Relaxed structures: bilayer RhTeCl

The layers stand free in vacuum.

One layer alone (2 Cl, 2 Rh and 2 Te atoms), relaxed in r2SCAN+rVV10:
6
Lattice="3.6552 0 0 0 6.6212 0 0 0 22.68" pbc="T T F"
Cl 0 2.026 12.861
Te 1.828 5.349 12.895
Rh 1.828 3.161 14.243
Rh 0 6.537 14.224
Cl 1.828 1.051 15.606
Te 0 4.349 15.573
